Relaxed structures: Y3ScO6

In Y3ScO6, one Sc atom in 4 (site 1 of 2) was replaced by K, Zn or Ir. All runs used one cell of 40 atoms, in which the atoms and the lattice relaxed.

Y3ScO6 (R-3), relaxed in r2SCAN+D3(BJ):
{"group": "R-3", "cell": {"a": 9.421, "c": 10.919}, "sites": [["O", "18f", 0.0271, 0.209, 0.4032], ["O", "18f", 0.0278, 0.1858, 0.8798], ["Sc", "3a", 0, 0, 0], ["Sc", "3b", 0, 0, 0.5], ["Y", "18f", 0.0413, 0.2671, 0.2056]]}

K substituting for Sc (site 1 of 2) in Y3ScO6 (R-3), 1 in 4, spin-polarized, relaxed in r2SCAN:
{"group": "R-3", "cell": {"a": 9.478, "c": 22.431}, "sites": [["K", "3a", 0, 0, 0], ["O", "18f", 0.0239, 0.2047, 0.7971], ["O", "18f", 0.0245, 0.2102, 0.2989], ["O", "18f", 0.0247, 0.1818, 0.5599], ["O", "18f", 0.0289, 0.1966, 0.075], ["Sc", "3b", 0, 0, 0.5], ["Sc", "6c", 0, 0, 0.2516], ["Y", "18f", 0.0392, 0.267, 0.8934], ["Y", "18f", 0.0438, 0.2661, 0.3968]]}

K substituting for Sc (site 1 of 2) in Y3ScO6 (R-3), 1 in 4, spin-polarized, relaxed in PBEsol:
{"group": "R-3", "cell": {"a": 9.413, "c": 22.335}, "sites": [["K", "3a", 0, 0, 0], ["O", "18f", 0.0238, 0.2047, 0.797], ["O", "18f", 0.0246, 0.2108, 0.2988], ["O", "18f", 0.0247, 0.1816, 0.5601], ["O", "18f", 0.0293, 0.1967, 0.0754], ["Sc", "3b", 0, 0, 0.5], ["Sc", "6c", 0, 0, 0.2517], ["Y", "18f", 0.0394, 0.2667, 0.8933], ["Y", "18f", 0.0433, 0.2664, 0.3967]]}

K substituting for Sc (site 1 of 2) in Y3ScO6 (R-3), 1 in 4, spin-polarized, relaxed in r2SCAN+D3(BJ):
{"group": "R-3", "cell": {"a": 9.455, "c": 22.347}, "sites": [["K", "3a", 0, 0, 0], ["O", "18f", 0.0235, 0.2045, 0.7972], ["O", "18f", 0.0242, 0.21, 0.2989], ["O", "18f", 0.025, 0.182, 0.5599], ["O", "18f", 0.029, 0.1965, 0.0748], ["Sc", "3b", 0, 0, 0.5], ["Sc", "6c", 0, 0, 0.2515], ["Y", "18f", 0.0394, 0.2673, 0.8935], ["Y", "18f", 0.0437, 0.2661, 0.3968]]}

Zn substituting for Sc (site 1 of 2) in Y3ScO6 (R-3), 1 in 4, spin-polarized, relaxed in r2SCAN:
{"group": "R-3", "cell": {"a": 9.465, "c": 21.638}, "sites": [["O", "18f", 0.0277, 0.1855, 0.0589], ["O", "18f", 0.0283, 0.2102, 0.7987], ["O", "18f", 0.0284, 0.2089, 0.2984], ["O", "18f", 0.0287, 0.1863, 0.5603], ["Sc", "3b", 0, 0, 0.5], ["Sc", "6c", 0, 0, 0.2493], ["Y", "18f", 0.0417, 0.2654, 0.8993], ["Y", "18f", 0.0419, 0.2675, 0.3978], ["Zn", "3a", 0, 0, 0]]}

Zn substituting for Sc (site 1 of 2) in Y3ScO6 (R-3), 1 in 4, spin-polarized, relaxed in PBEsol:
{"group": "R-3", "cell": {"a": 9.41, "c": 21.532}, "sites": [["O", "18f", 0.0279, 0.186, 0.0593], ["O", "18f", 0.0284, 0.2106, 0.7985], ["O", "18f", 0.0286, 0.2094, 0.2982], ["O", "18f", 0.0287, 0.1864, 0.5604], ["Sc", "3b", 0, 0, 0.5], ["Sc", "6c", 0, 0, 0.2493], ["Y", "18f", 0.0417, 0.2655, 0.8992], ["Y", "18f", 0.0418, 0.2675, 0.3977], ["Zn", "3a", 0, 0, 0]]}

Zn substituting for Sc (site 1 of 2) in Y3ScO6 (R-3), 1 in 4, spin-polarized, relaxed in r2SCAN+D3(BJ):
{"group": "R-3", "cell": {"a": 9.444, "c": 21.552}, "sites": [["O", "18f", 0.0278, 0.1857, 0.0587], ["O", "18f", 0.0281, 0.21, 0.7988], ["O", "18f", 0.0283, 0.2087, 0.2984], ["O", "18f", 0.0287, 0.1866, 0.5602], ["Sc", "3b", 0, 0, 0.5], ["Sc", "6c", 0, 0, 0.2493], ["Y", "18f", 0.0418, 0.2655, 0.8995], ["Y", "18f", 0.0419, 0.2676, 0.3979], ["Zn", "3a", 0, 0, 0]]}

Ir substituting for Sc (site 1 of 2) in Y3ScO6 (R-3), 1 in 4, relaxed in r2SCAN:
{"group": "R-3", "cell": {"a": 9.489, "c": 21.548}, "sites": [["Ir", "3a", 0, 0, 0], ["O", "18f", 0.0278, 0.1866, 0.0588], ["O", "18f", 0.0285, 0.1866, 0.5601], ["O", "18f", 0.0287, 0.2101, 0.7989], ["O", "18f", 0.0289, 0.209, 0.2985], ["Sc", "3b", 0, 0, 0.5], ["Sc", "6c", 0, 0, 0.2491], ["Y", "18f", 0.042, 0.2664, 0.8998], ["Y", "18f", 0.0425, 0.2676, 0.3983]]}

Ir substituting for Sc (site 1 of 2) in Y3ScO6 (R-3), 1 in 4, relaxed in PBEsol:
{"group": "R-3", "cell": {"a": 9.442, "c": 21.365}, "sites": [["Ir", "3a", 0, 0, 0], ["O", "18f", 0.028, 0.1872, 0.0583], ["O", "18f", 0.0287, 0.1869, 0.5601], ["O", "18f", 0.0293, 0.2107, 0.7989], ["O", "18f", 0.0295, 0.2095, 0.2983], ["Sc", "3b", 0, 0, 0.5], ["Sc", "6c", 0, 0, 0.2489], ["Y", "18f", 0.0422, 0.2665, 0.9002], ["Y", "18f", 0.0427, 0.2677, 0.3985]]}

Ir substituting for Sc (site 1 of 2) in Y3ScO6 (R-3), 1 in 4, relaxed in r2SCAN+D3(BJ):
{"group": "R-3", "cell": {"a": 9.471, "c": 21.449}, "sites": [["Ir", "3a", 0, 0, 0], ["O", "18f", 0.0279, 0.1871, 0.0586], ["O", "18f", 0.0286, 0.1868, 0.56], ["O", "18f", 0.0287, 0.2099, 0.799], ["O", "18f", 0.0289, 0.2088, 0.2985], ["Sc", "3b", 0, 0, 0.5], ["Sc", "6c", 0, 0, 0.249], ["Y", "18f", 0.0421, 0.2664, 0.9], ["Y", "18f", 0.0427, 0.2677, 0.3985]]}
